Relaxed point defects in AsSbIn2 (P212121)

Each is one defect in a periodic cell, named by the atoms that it adds and removes. Nearby atoms may have rearranged, and its site needn't be the most stable one. Unless it was free, the lattice is the bulk crystal's, which may come from another functional.

One interstitial As atom (As13In24Sb12, charge +2, atomic moments summing to 0.5 μB), loosely relaxed in r2SCAN+rVV10:
49
Lattice="7.6439 -7.186 0 0 -7.186 8.9341 -7.6439 -7.186 -8.9341" pbc="T T T"
In 0.221 -13.617 -7.875
In -3.785 -11.554 -5.677
As -2.878 -9.073 -5.593
Sb -1.153 -12.767 -5.55
In -0.338 -10.063 -5.458
In -4.127 -8.129 -3.494
As 0.998 -9.016 -3.44
As 0.953 -16.206 -3.334
Sb -4.918 -12.577 -3.328
Sb 2.735 -12.609 -3.345
In 0.152 -6.517 -3.336
In 0.08 -13.716 -3.192
In -0.18 -17.367 -1.271
In -0.241 -9.903 -1.325
In -0.046 -2.966 -1.286
Sb -2.833 -16.227 -1.229
In 4.159 -11.57 -1.173
Sb 4.976 -8.879 -1.19
As -0.989 -5.452 -1.231
Sb -2.907 -8.986 -1.117
As -1.019 -12.6 -1.034
In -3.637 -11.704 -1.004
In 0.217 -6.186 0.994
Sb 0.892 -16.223 1.109
As -0.923 -14.27 1.063
As -4.849 -12.714 1.085
As 3.208 -12.508 1.1
In 0.698 -11.972 1.115
Sb 1.01 -8.964 1.076
As 2.824 -5.501 1.113
Sb 1.064 -1.936 1.084
In -3.915 -15.209 1.152
In 3.526 -15.109 1.169
In 3.736 -7.992 1.164
In -3.876 -11.561 3.208
Sb -1.16 -12.585 3.345
In 4.033 -11.411 3.344
As -3.003 -9.063 3.255
As 4.895 -8.914 3.33
In 7.437 -9.977 3.442
In -0.419 -9.719 3.433
Sb -1.05 -5.5 3.399
In 3.594 -15.261 5.438
In 3.545 -8.067 5.399
Sb 2.772 -12.587 5.541
As 0.974 -8.998 5.523
In 0.085 -6.512 5.765
As 6.578 -12.678 7.878
In 4.014 -11.73 7.914

One interstitial As atom (As13In24Sb12, charge -2, atomic moments summing to 0.5 μB), loosely relaxed in r2SCAN+rVV10:
49
Lattice="7.6439 -7.186 0 0 -7.186 8.9341 -7.6439 -7.186 -8.9341" pbc="T T T"
In 0.145 -13.605 -7.804
In -0.301 -9.892 -5.653
In -3.727 -11.477 -5.623
Sb -1.101 -12.632 -5.499
As -2.875 -8.948 -5.542
As 0.805 -8.895 -3.459
In -0.104 -6.39 -3.447
As 0.966 -16.18 -3.295
Sb 2.714 -12.573 -3.279
Sb -4.919 -12.489 -3.271
In -4.099 -8.087 -3.349
In 0.058 -13.704 -3.188
In -0.149 -10.15 -1.366
As -1.168 -5.386 -1.275
In -0.22 -2.924 -1.335
Sb -2.793 -16.109 -1.176
Sb 4.827 -8.831 -1.158
In -0.127 -17.207 -1.093
As -1.019 -19.723 -0.952
As -0.983 -12.676 -1.037
In 3.948 -11.509 -0.986
Sb -2.775 -9.06 -1.047
In -3.559 -11.771 -0.9
In 0.763 -6.671 0.027
Sb 1.309 -9.488 0.93
In 0.413 -13.667 1.021
Sb 1.318 -16.332 1.113
As -4.903 -12.756 1.134
As 2.802 -5.247 1.09
Sb 0.938 -1.942 1.074
In -4.025 -15.244 1.199
As 2.98 -12.677 1.161
In 3.676 -7.759 1.182
In -2.958 -7.532 1.329
As -0.483 -7.054 2.316
Sb -1.04 -12.477 3.121
In -3.804 -11.683 3.244
In 3.674 -11.351 3.328
In -0.426 -9.618 3.337
As 4.731 -8.909 3.328
As -3.106 -9.18 3.416
In 7.33 -9.809 3.489
Sb 6.277 -12.352 3.883
In 3.374 -15.249 5.453
As 0.919 -8.923 5.543
In 3.494 -8 5.462
Sb 2.598 -12.538 5.633
In 0.073 -6.444 5.902
In 4.083 -11.642 7.886

One interstitial Sb atom (As12In24Sb13, charge +1), loosely relaxed in r2SCAN+rVV10:
49
Lattice="7.6439 -7.186 0 0 -7.186 8.9341 -7.6439 -7.186 -8.9341" pbc="T T T"
In -0.45 -13.958 -8.147
As -5.288 -7.104 -6.609
Sb -1.097 -12.764 -5.684
In -3.71 -11.603 -5.567
In -0.047 -10.098 -5.638
As -2.568 -9.243 -5.251
As 1.064 -8.916 -3.533
In 0.03 -6.457 -3.48
As 1.062 -16.2 -3.438
In -4.028 -8.035 -3.41
In 0.169 -13.713 -3.346
Sb 2.815 -12.509 -3.267
Sb -4.903 -12.483 -3.208
In -0.102 -2.868 -1.515
In -0.077 -9.986 -1.435
In -0.062 -17.246 -1.304
As -0.955 -12.485 -1.287
As -0.951 -5.379 -1.257
Sb -2.693 -16.1 -1.061
Sb -2.693 -8.842 -1.054
In 4.152 -11.614 -0.954
Sb 4.948 -8.875 -1.044
In -3.485 -11.574 -0.91
In 0.352 -13.272 0.849
In 0.296 -6.304 0.889
Sb 1.025 -16.024 0.994
Sb 1.041 -9.026 0.98
Sb 1.148 -1.916 1.002
Sb -5.408 -11.932 1.109
As 2.907 -12.492 1.182
As 2.868 -5.445 1.186
In 3.731 -15.021 1.263
In 3.678 -7.973 1.33
In -2.95 -15.045 1.51
Sb -1.226 -12.635 3.116
Sb -1.068 -5.438 3.198
In -0.343 -9.876 3.284
In 3.955 -11.43 3.369
In -3.81 -11.232 3.354
In 7.425 -9.931 3.36
As 4.874 -8.928 3.476
As -2.795 -8.777 3.457
As 1.014 -8.92 5.37
In 0.099 -6.438 5.539
In 3.579 -15.103 5.611
In 3.585 -7.964 5.576
Sb 2.672 -12.43 5.655
As 6.548 -12.53 7.614
In 4.025 -11.604 7.999

One interstitial Sb atom (As12In24Sb13, charge +3), loosely relaxed in r2SCAN+rVV10:
49
Lattice="7.6439 -7.186 0 0 -7.186 8.9341 -7.6439 -7.186 -8.9341" pbc="T T T"
In 0.524 -13.518 -7.903
In -4.478 -9.812 -7.813
As -2.914 -9.009 -5.67
Sb -0.837 -12.573 -5.632
In -3.527 -11.847 -5.571
In -0.259 -9.824 -5.555
In -4.133 -7.979 -3.519
Sb 2.78 -12.457 -3.381
As 0.958 -8.911 -3.426
As 0.952 -16.036 -3.334
In 0.041 -6.461 -3.255
In 0.117 -13.538 -3.187
Sb -4.921 -12.424 -3.249
In -0.18 -2.987 -1.406
In -0.11 -9.942 -1.276
Sb 4.913 -8.805 -1.255
In -0.025 -17.106 -1.159
Sb -2.744 -8.774 -1.182
Sb -2.791 -16.215 -1.11
As -0.962 -12.443 -1.077
In 4.077 -11.505 -1.09
As -1.074 -5.455 -1.133
As -0.755 -19.648 -1.014
In -3.537 -11.46 -1.006
In 0.494 -13.133 1.04
In 0.224 -6.242 1.035
Sb 1.03 -15.939 1.137
As -4.595 -12.625 1.135
As 3.02 -12.399 1.133
Sb 1.082 -8.925 1.063
As 2.866 -5.46 1.124
Sb 0.564 -1.912 1.09
In 3.737 -14.95 1.166
Sb -2.548 -14.355 1.219
In 3.789 -8.039 1.196
In -3.682 -11.33 3.274
As -2.8 -8.836 3.286
Sb -0.98 -12.426 3.371
In 3.925 -11.33 3.355
In -0.226 -9.695 3.418
Sb -1.128 -5.443 3.388
As 4.827 -8.835 3.48
In 7.308 -9.942 3.617
In 3.517 -15.152 5.376
Sb 2.718 -12.458 5.618
As 0.973 -8.865 5.594
In 3.503 -7.945 5.569
In 0.043 -6.419 5.723
In 4.282 -11.982 7.868

One interstitial Sb atom (As12In24Sb13, charge -1), loosely relaxed in r2SCAN+rVV10:
49
Lattice="7.6439 -7.186 0 0 -7.186 8.9341 -7.6439 -7.186 -8.9341" pbc="T T T"
In 0.126 -14.057 -8.014
As -5.411 -6.577 -6.389
Sb -1.222 -12.884 -5.767
In -0.216 -10.164 -5.713
In -3.762 -11.62 -5.514
As -2.746 -9.188 -5.484
As 1.015 -8.983 -3.628
As 1.03 -16.09 -3.467
In -4.037 -7.989 -3.521
In 0.083 -6.493 -3.495
In 0.179 -13.575 -3.424
Sb 2.843 -12.453 -3.322
Sb -4.884 -12.605 -3.163
In -0.161 -3.176 -1.537
In -0.085 -9.92 -1.435
In 0.027 -17.21 -1.279
As -0.931 -12.433 -1.308
As -1.126 -5.636 -1.298
As -0.88 -19.745 -1.075
Sb -2.666 -16.124 -1.116
Sb 4.963 -8.955 -1.086
Sb -2.735 -8.802 -1.13
In -3.447 -11.554 -0.966
In 4.057 -11.633 -0.938
Sb 1.074 -2.336 0.799
In 0.281 -13.218 0.883
In 0.272 -6.284 0.881
Sb 1.082 -8.988 0.961
Sb 0.975 -15.938 1.052
As 2.878 -12.502 1.228
In 3.753 -7.938 1.248
As 2.86 -5.429 1.166
In -3.941 -15.464 1.273
In 3.724 -15.025 1.278
Sb -5.116 -11.531 1.277
Sb -1.168 -12.539 3.2
In -0.23 -9.858 3.302
In 7.462 -9.913 3.334
Sb -0.995 -5.428 3.298
In 4.003 -11.493 3.384
As 4.878 -8.961 3.411
In -3.575 -10.938 3.516
As -2.571 -8.443 3.486
As 0.966 -8.962 5.472
In 3.554 -8.108 5.533
In 3.549 -15.165 5.611
Sb 2.722 -12.456 5.72
In 0.072 -6.475 5.676
In 4.187 -11.666 8.02

One interstitial Sb atom (As12In24Sb13, charge -3), loosely relaxed in r2SCAN+rVV10:
49
Lattice="7.6439 -7.186 0 0 -7.186 8.9341 -7.6439 -7.186 -8.9341" pbc="T T T"
In 0.11 -13.681 -8.052
Sb -6.474 -9.082 -7.791
Sb -1.086 -12.655 -5.742
In -3.792 -11.692 -5.635
In -0.341 -9.908 -5.574
As -2.954 -9.214 -5.628
As 1.123 -16.259 -3.485
In 0.141 -13.814 -3.518
In -3.695 -7.906 -3.463
As 0.831 -8.977 -3.377
In -0.988 -6.96 -3.281
Sb -4.911 -12.522 -3.223
Sb 2.748 -12.548 -3.226
As -1.058 -12.775 -1.451
In -0.141 -17.142 -1.339
In -0.175 -10.251 -1.321
Sb 4.865 -8.898 -1.161
As -0.851 -5.318 -1.153
In -0.042 -2.814 -1.204
As -1.025 -19.666 -1.133
Sb -2.828 -16.082 -1.034
In 4.273 -11.657 -0.989
Sb -2.809 -9.041 -1.028
In -3.575 -11.718 -0.815
In 0.472 -13.413 0.644
In 0.232 -6.356 0.968
Sb 1.014 -16.154 1.058
As 2.994 -12.575 1.108
As -5.178 -12.48 1.119
Sb 0.92 -9.106 1.064
As 2.827 -5.556 1.14
In 3.621 -8.083 1.206
In 3.722 -15.136 1.293
In -3.682 -14.784 1.34
Sb -1.918 -12.599 1.983
In -4.041 -11.348 3.321
Sb -1.092 -5.49 3.284
In 3.926 -11.525 3.408
In 7.324 -9.929 3.395
As 4.742 -8.986 3.405
In -0.331 -9.89 3.517
As -2.926 -8.941 3.53
Sb 0.367 -12.597 3.74
In 3.507 -8.045 5.542
In 3.33 -15.138 5.582
As 0.904 -8.811 5.595
In 0.043 -6.341 5.674
Sb 2.685 -12.397 5.758
In 4.095 -11.634 8.037

One interstitial Sb atom (As12In24Sb13, charge +2, atomic moments summing to 0.5 μB), loosely relaxed in r2SCAN+rVV10:
49
Lattice="7.6439 -7.186 0 0 -7.186 8.9341 -7.6439 -7.186 -8.9341" pbc="T T T"
In -0.487 -13.868 -8.138
As -5.328 -7.094 -6.559
Sb -1.128 -12.72 -5.656
In -3.745 -11.556 -5.601
In -0.11 -10.055 -5.588
As -2.641 -9.169 -5.343
As 1.064 -8.936 -3.501
As 1.082 -16.209 -3.444
In 0.172 -13.731 -3.37
In -4.004 -8.037 -3.382
In 0.019 -6.49 -3.447
Sb -4.942 -12.488 -3.256
Sb 2.817 -12.518 -3.243
In -0.11 -2.906 -1.537
In -0.038 -10.061 -1.412
In -0.099 -17.226 -1.337
As -0.933 -12.565 -1.267
As -0.98 -5.4 -1.248
Sb -2.722 -16.064 -1.065
In -3.447 -11.581 -1.053
Sb -2.657 -8.859 -1.044
Sb 4.964 -8.864 -1.032
In 4.139 -11.598 -0.936
In 0.417 -13.328 0.868
In 0.282 -6.313 0.89
Sb 1.06 -16.16 1.005
Sb 1.065 -9.028 0.973
Sb 1.089 -1.829 0.989
Sb -5.277 -11.935 1.109
As 2.941 -12.533 1.197
As 2.842 -5.44 1.178
In 3.754 -15.056 1.277
In 3.694 -7.958 1.339
In -2.944 -14.868 1.452
Sb -1.196 -12.677 3.118
Sb -1.072 -5.443 3.199
In -0.319 -9.886 3.263
In 3.952 -11.436 3.39
In -3.76 -11.236 3.416
In 7.434 -9.938 3.354
As 4.882 -8.939 3.473
As -2.773 -8.775 3.483
As 1.017 -8.939 5.369
In 3.586 -7.956 5.545
In 0.051 -6.475 5.548
In 3.587 -15.095 5.627
Sb 2.649 -12.426 5.666
As 6.519 -12.506 7.598
In 3.99 -11.572 8.008

One interstitial In atom (As12In25Sb12, charge +3), relaxed in r2SCAN+rVV10:
49
Lattice="7.6439 -7.186 0 0 -7.186 8.9341 -7.6439 -7.186 -8.9341" pbc="T T T"
In 0.509 -13.383 -7.964
In -4.416 -9.843 -7.722
Sb -0.901 -12.613 -5.651
In -0.231 -9.882 -5.598
As -2.869 -9.037 -5.606
In -3.587 -11.857 -5.443
As 0.982 -8.914 -3.473
In -4.121 -8.045 -3.467
As 0.948 -16.047 -3.377
Sb 2.8 -12.506 -3.302
In -0.001 -6.482 -3.297
In 0.117 -13.546 -3.222
Sb -4.943 -12.498 -3.119
In -0.201 -2.934 -1.413
In -0.041 -9.999 -1.324
In -0.026 -17.183 -1.236
Sb -2.64 -8.712 -1.15
As -1.079 -5.411 -1.17
As -0.83 -19.705 -1.137
As -0.981 -12.471 -1.103
Sb 4.875 -8.857 -1.134
In 4.038 -11.557 -0.968
In -3.515 -11.379 -0.964
Sb -2.684 -16.011 -0.894
In 0.44 -13.364 0.953
Sb 1.089 -8.933 1.023
In 0.206 -6.262 0.97
Sb 0.625 -1.798 1.029
Sb 1.132 -16.113 1.075
In 3.796 -15.004 1.228
As 2.943 -12.495 1.215
As -4.714 -12.293 1.216
As 2.834 -5.441 1.194
In 3.782 -8.011 1.294
In -2.921 -14.212 1.448
Sb -1.087 -12.57 3.253
In -0.244 -9.795 3.325
Sb -1.1 -5.402 3.315
In 3.922 -11.381 3.395
In -3.735 -11.193 3.433
As -2.748 -8.748 3.429
In 7.322 -9.893 3.517
As 4.813 -8.875 3.542
In 3.519 -15.093 5.517
As 0.988 -8.955 5.514
In 0.033 -6.497 5.613
Sb 2.669 -12.402 5.686
In 3.534 -8.012 5.693
In 4.249 -11.915 7.95

One interstitial In atom (As12In25Sb12, charge +1), relaxed in r2SCAN+rVV10:
49
Lattice="7.6439 -7.186 0 0 -7.186 8.9341 -7.6439 -7.186 -8.9341" pbc="T T T"
In 0.29 -13.452 -7.873
Sb -6.56 -8.977 -7.751
In -3.743 -11.441 -5.794
Sb -1.108 -12.604 -5.58
As -2.82 -8.942 -5.644
In -0.264 -9.909 -5.488
In -4.159 -8.1 -3.553
Sb -4.97 -12.547 -3.504
As 0.936 -16.161 -3.357
As 1.006 -8.874 -3.417
Sb 2.723 -12.602 -3.28
In 0.036 -13.673 -3.25
In 0.165 -6.391 -3.15
In 0.03 -10.123 -1.361
In -0.104 -17.267 -1.221
Sb -2.728 -16.085 -1.15
In -3.714 -11.601 -1.209
Sb -2.721 -8.898 -1.234
Sb 4.923 -8.948 -1.157
As -1.057 -12.597 -1.108
In -0.078 -2.925 -1.101
In 4.062 -11.632 -0.998
As -1.013 -5.42 -1.034
In 0.243 -13.579 1.043
Sb 1.096 -16.263 1.116
As 2.805 -12.588 1.113
As -4.777 -12.505 1.091
In -1.791 -10.7 1.118
In 0.26 -6.395 1.071
As 2.827 -5.45 1.058
In 3.73 -15.064 1.169
In -3.906 -15.021 1.156
Sb 1.077 -9.114 1.15
In 3.744 -7.93 1.169
In 3.922 -11.477 3.22
As 4.828 -8.982 3.323
Sb -1.117 -12.683 3.426
In -3.843 -11.452 3.371
As -2.775 -8.968 3.351
Sb -1.1 -5.468 3.352
In 7.38 -9.946 3.453
In -0.12 -9.976 3.671
In 3.608 -8.027 5.443
In 3.597 -15.208 5.465
Sb 2.808 -12.506 5.582
As 1.032 -8.924 5.746
In 0.017 -6.472 5.727
As 6.633 -12.571 7.868
In 4.075 -11.603 7.917

One interstitial In atom (As12In25Sb12, charge +2, atomic moments summing to 0.6 μB), loosely relaxed in r2SCAN+rVV10:
49
Lattice="7.6439 -7.186 0 0 -7.186 8.9341 -7.6439 -7.186 -8.9341" pbc="T T T"
In 0.545 -13.388 -7.971
In -4.465 -9.776 -7.696
Sb -0.908 -12.648 -5.674
In -0.272 -9.902 -5.606
As -2.9 -9.07 -5.601
In -3.577 -11.816 -5.413
As 0.945 -8.924 -3.483
In -4.102 -7.998 -3.48
As 0.961 -16.037 -3.375
Sb 2.789 -12.471 -3.303
In 0.001 -6.476 -3.31
In 0.117 -13.537 -3.232
Sb -4.934 -12.508 -3.11
In -0.198 -2.965 -1.415
In -0.055 -9.986 -1.307
In -0.018 -17.177 -1.233
Sb 4.869 -8.85 -1.168
As -1.076 -5.45 -1.154
As -0.814 -19.705 -1.114
As -0.989 -12.455 -1.117
Sb -2.657 -8.714 -1.144
In 4.046 -11.557 -0.964
Sb -2.724 -16.145 -0.942
In -3.528 -11.387 -0.947
In 0.378 -13.341 0.98
Sb 1.123 -8.936 1.032
In 0.262 -6.25 0.984
Sb 0.594 -1.812 1.038
Sb 1.097 -16.083 1.089
In 3.764 -15.003 1.23
As 2.907 -12.492 1.2
As -4.675 -12.362 1.222
As 2.872 -5.405 1.193
In 3.819 -7.966 1.286
In -2.813 -14.253 1.361
Sb -1.056 -12.488 3.301
In -0.218 -9.77 3.345
Sb -1.099 -5.416 3.327
In 3.903 -11.399 3.382
In -3.7 -11.223 3.409
As -2.743 -8.752 3.411
In 7.309 -9.898 3.542
As 4.793 -8.889 3.55
In 3.49 -15.105 5.486
As 0.995 -8.945 5.539
In 0.04 -6.494 5.643
Sb 2.657 -12.417 5.681
In 3.535 -8.014 5.705
In 4.261 -11.873 7.913

As in place of one In atom (As13In23Sb12, charge +2), relaxed in r2SCAN+rVV10:
48
Lattice="7.6439 -7.186 0 0 -7.186 8.9341 -7.6439 -7.186 -8.9341" pbc="T T T"
In 0.228 -13.53 -7.936
Sb -6.58 -9.038 -7.856
Sb -1.086 -12.626 -5.621
In -3.724 -11.459 -5.623
In -0.242 -9.937 -5.466
As -2.8 -8.951 -5.5
As 0.962 -16.109 -3.442
As 0.911 -8.896 -3.358
In -4.131 -7.99 -3.418
In 0.054 -13.621 -3.258
Sb -4.859 -12.573 -3.313
Sb 2.719 -12.474 -3.28
In 0.089 -6.38 -3.255
In -0.04 -17.325 -1.366
In -0.045 -2.933 -1.263
In -0.057 -10.047 -1.202
Sb 4.936 -8.978 -1.191
Sb -2.666 -16.055 -1.066
As -1.057 -12.508 -1.141
As -0.947 -5.434 -1.054
In 4.155 -11.694 -0.992
In -3.635 -11.631 -0.959
Sb -2.846 -8.875 -0.971
Sb 0.926 -16.078 1.043
In 0.192 -13.333 1.032
In 0.386 -6.374 1.033
As 2.878 -12.736 1.133
As -4.857 -12.628 1.132
Sb 1.211 -9.113 1.1
As 2.922 -5.425 1.149
As 3.494 -15.179 1.201
In 3.858 -7.902 1.184
In -3.936 -15.123 1.27
In -3.844 -11.486 3.248
As -2.957 -8.947 3.2
In 3.992 -11.584 3.294
As 4.853 -9.059 3.336
Sb -1.017 -5.535 3.324
Sb -1.173 -12.556 3.371
In 7.409 -9.99 3.382
In -0.235 -9.878 3.376
In 3.515 -15.238 5.457
As 1.002 -8.995 5.541
In 3.606 -8.103 5.466
Sb 2.776 -12.524 5.638
In 0.123 -6.508 5.702
As 6.643 -12.597 7.795
In 4.103 -11.578 7.963

As in place of one In atom (As13In23Sb12, charge +1, atomic moments summing to 0.5 μB), relaxed in r2SCAN+rVV10:
48
Lattice="7.6439 -7.186 0 0 -7.186 8.9341 -7.6439 -7.186 -8.9341" pbc="T T T"
In 0.26 -13.523 -7.933
Sb -6.582 -9.04 -7.843
Sb -1.068 -12.626 -5.622
In -3.711 -11.473 -5.638
In -0.226 -9.932 -5.474
As -2.794 -8.969 -5.532
As 0.959 -16.116 -3.421
As 0.933 -8.911 -3.352
In -4.112 -8.029 -3.441
In 0.068 -13.62 -3.253
Sb -4.852 -12.581 -3.326
Sb 2.742 -12.51 -3.295
In 0.096 -6.398 -3.254
In -0.054 -17.302 -1.323
In -0.059 -2.925 -1.254
In -0.098 -10.032 -1.213
Sb 4.938 -8.946 -1.161
Sb -2.697 -16.092 -1.087
As -1.051 -12.511 -1.145
As -0.97 -5.421 -1.075
In 4.125 -11.66 -0.995
In -3.631 -11.63 -0.973
Sb -2.835 -8.895 -1.035
In 0.199 -13.369 1.013
In 0.348 -6.358 1.022
Sb 0.968 -16.104 1.057
As 2.846 -12.664 1.118
As -4.818 -12.632 1.141
Sb 1.148 -9.088 1.112
As 2.901 -5.429 1.148
As 3.54 -15.139 1.198
In 3.806 -7.919 1.2
In -3.927 -15.133 1.251
In 3.963 -11.565 3.277
In -3.795 -11.481 3.264
As -2.921 -8.951 3.257
As 4.834 -9.044 3.347
Sb -1.037 -5.505 3.322
Sb -1.133 -12.573 3.36
In 7.394 -9.967 3.402
In -0.275 -9.874 3.412
In 3.533 -15.259 5.472
In 3.588 -8.114 5.477
Sb 2.785 -12.542 5.632
As 0.989 -8.986 5.552
In 0.127 -6.486 5.689
As 6.66 -12.594 7.802
In 4.107 -11.615 7.96

Sb in place of one In atom (As12In23Sb13, charge +2), relaxed in r2SCAN+rVV10:
48
Lattice="7.6439 -7.186 0 0 -7.186 8.9341 -7.6439 -7.186 -8.9341" pbc="T T T"
In 0.241 -13.522 -7.936
Sb -6.569 -9.03 -7.857
Sb -1.101 -12.648 -5.621
In -3.741 -11.466 -5.635
As -2.808 -8.965 -5.534
In -0.257 -9.961 -5.443
In -4.129 -7.994 -3.465
As 0.97 -16.128 -3.44
As 0.944 -8.916 -3.361
In 0.045 -13.653 -3.265
Sb -4.887 -12.553 -3.314
Sb 2.707 -12.489 -3.279
In 0.081 -6.417 -3.237
In -0.07 -17.334 -1.376
In -0.037 -2.931 -1.261
In -0.006 -10.103 -1.221
Sb 4.957 -8.943 -1.165
Sb -2.688 -16.074 -1.087
As -1.05 -12.541 -1.147
Sb -2.748 -8.915 -1.115
As -0.97 -5.424 -1.063
In -3.616 -11.642 -0.977
In 4.141 -11.646 -1.009
In 0.178 -13.368 1.029
In 0.351 -6.362 1.028
Sb 0.869 -16.119 1.052
As -4.839 -12.608 1.133
As 2.826 -12.582 1.139
Sb 1.179 -9.093 1.097
As 2.894 -5.43 1.148
Sb 3.569 -15.154 1.199
In -3.923 -15.106 1.246
In 3.83 -7.906 1.196
In -3.813 -11.512 3.274
In 3.979 -11.519 3.322
As -2.873 -8.991 3.328
Sb -1.045 -5.514 3.318
Sb -1.151 -12.589 3.379
In 7.408 -9.975 3.376
In -0.19 -9.926 3.399
As 4.861 -9.008 3.356
In 3.53 -15.215 5.499
As 1.004 -8.979 5.547
In 3.596 -8.068 5.478
Sb 2.755 -12.514 5.641
In 0.097 -6.499 5.69
As 6.626 -12.609 7.801
In 4.084 -11.59 7.968

Sb in place of one In atom (As12In23Sb13, charge +1, atomic moments summing to 0.5 μB), relaxed in r2SCAN+rVV10:
48
Lattice="7.6439 -7.186 0 0 -7.186 8.9341 -7.6439 -7.186 -8.9341" pbc="T T T"
In 0.275 -13.519 -7.937
Sb -6.572 -9.037 -7.842
In -3.718 -11.488 -5.651
Sb -1.069 -12.635 -5.626
As -2.795 -8.987 -5.562
In -0.226 -9.941 -5.466
In -4.115 -8.041 -3.487
As 0.962 -16.136 -3.425
As 0.965 -8.928 -3.354
In 0.06 -13.65 -3.263
Sb -4.885 -12.563 -3.333
Sb 2.728 -12.533 -3.285
In 0.093 -6.427 -3.233
In -0.072 -17.308 -1.33
As -1.053 -12.54 -1.157
In -0.061 -10.08 -1.234
Sb -2.767 -8.941 -1.155
In -0.047 -2.93 -1.249
Sb -2.71 -16.116 -1.1
Sb 4.969 -8.902 -1.135
As -0.995 -5.415 -1.077
In -3.623 -11.645 -0.991
In 4.11 -11.596 -1.015
In 0.174 -13.404 1.003
In 0.314 -6.369 1.02
Sb 0.96 -16.131 1.058
As -4.803 -12.623 1.141
As 2.729 -12.402 1.111
Sb 1.126 -9.099 1.11
As 2.872 -5.438 1.148
In -3.914 -15.126 1.231
Sb 3.645 -15.028 1.215
In 3.779 -7.926 1.217
In -3.774 -11.525 3.295
In 3.936 -11.49 3.299
Sb -1.081 -5.498 3.311
Sb -1.119 -12.619 3.368
In 7.391 -9.968 3.394
In -0.23 -9.935 3.438
As -2.845 -9.027 3.38
As 4.848 -8.991 3.372
In 3.555 -15.247 5.509
In 3.582 -8.082 5.495
Sb 2.774 -12.541 5.631
As 0.996 -8.979 5.56
In 0.097 -6.487 5.671
As 6.652 -12.604 7.804
In 4.093 -11.635 7.965

In in place of one As atom (As11In25Sb12, charge -2), relaxed in r2SCAN+rVV10:
48
Lattice="7.6439 -7.186 0 0 -7.186 8.9341 -7.6439 -7.186 -8.9341" pbc="T T T"
In 0.181 -13.548 -8.015
Sb -6.535 -9.045 -7.912
Sb -1.143 -12.758 -5.626
In -3.758 -11.538 -5.63
In -0.264 -10.054 -5.57
As -2.799 -9.065 -5.607
As 0.98 -8.998 -3.467
In -4.033 -8.123 -3.494
As 0.999 -16.162 -3.426
In 0.197 -13.625 -3.291
Sb -4.849 -12.541 -3.272
In 0.015 -6.523 -3.347
Sb 2.877 -12.582 -3.247
In -0.143 -17.294 -1.329
In -0.037 -10.098 -1.291
In -0.08 -2.938 -1.267
As -0.951 -12.592 -1.17
Sb -2.626 -8.816 -1.153
As -0.992 -5.441 -1.155
Sb -2.746 -16.076 -1.073
Sb 4.887 -9.022 -1.105
In 4.075 -11.733 -0.875
In -3.491 -11.55 -0.94
Sb 1.054 -16.266 1.041
In 0.234 -13.535 1.016
In 0.296 -6.333 0.975
Sb 1.077 -9.045 1.082
As 2.875 -5.463 1.127
In 3.743 -15.174 1.233
As 2.831 -12.671 1.235
In -5.05 -12.254 1.196
In 3.761 -7.961 1.226
In -3.88 -14.852 1.298
Sb -1.191 -12.627 3.29
In 3.95 -11.554 3.342
In 7.415 -9.892 3.336
Sb -1.026 -5.433 3.303
In -3.82 -11.225 3.397
In -0.246 -9.95 3.422
As 4.817 -9.025 3.39
As -2.719 -8.78 3.471
As 0.979 -8.959 5.547
In 3.576 -8.065 5.514
In 3.536 -15.197 5.572
Sb 2.661 -12.509 5.655
In 0.128 -6.445 5.667
As 6.529 -12.599 7.739
In 4.02 -11.572 7.94

In in place of one As atom (As11In25Sb12, charge -1, atomic moments summing to 0.5 μB), relaxed in r2SCAN+rVV10:
48
Lattice="7.6439 -7.186 0 0 -7.186 8.9341 -7.6439 -7.186 -8.9341" pbc="T T T"
In 0.142 -13.561 -8.053
Sb -6.544 -9.035 -7.906
Sb -1.109 -12.724 -5.632
In -3.741 -11.55 -5.605
In -0.275 -10.009 -5.57
As -2.823 -9.058 -5.61
As 0.967 -8.961 -3.47
In -4.029 -8.125 -3.467
As 1.012 -16.175 -3.417
In 0.204 -13.648 -3.316
Sb -4.865 -12.596 -3.255
Sb 2.865 -12.57 -3.279
In 0.02 -6.48 -3.35
In -0.121 -17.311 -1.323
In -0.021 -10.081 -1.299
In -0.091 -2.946 -1.271
As -0.906 -12.592 -1.184
Sb -2.727 -16.102 -1.077
Sb 4.892 -8.992 -1.094
Sb -2.64 -8.841 -1.1
As -1.019 -5.455 -1.147
In -3.417 -11.618 -0.991
In 4.061 -11.699 -0.9
Sb 1.055 -16.254 1.042
In 0.254 -13.513 1.023
In 0.284 -6.344 0.974
Sb 1.081 -9.048 1.082
In -3.875 -14.891 1.246
As 2.834 -12.641 1.223
In -5.096 -12.242 1.214
In 3.758 -7.956 1.248
As 2.857 -5.463 1.158
In 3.73 -15.145 1.267
Sb -1.206 -12.631 3.275
In 3.95 -11.54 3.342
Sb -1.034 -5.448 3.299
In -3.794 -11.181 3.381
In -0.252 -9.958 3.407
In 7.427 -9.911 3.353
As 4.835 -9.024 3.395
As -2.703 -8.739 3.487
As 0.979 -8.992 5.541
In 3.575 -8.114 5.523
In 3.532 -15.178 5.584
Sb 2.664 -12.488 5.66
In 0.101 -6.488 5.654
As 6.516 -12.604 7.716
In 4.01 -11.587 7.973
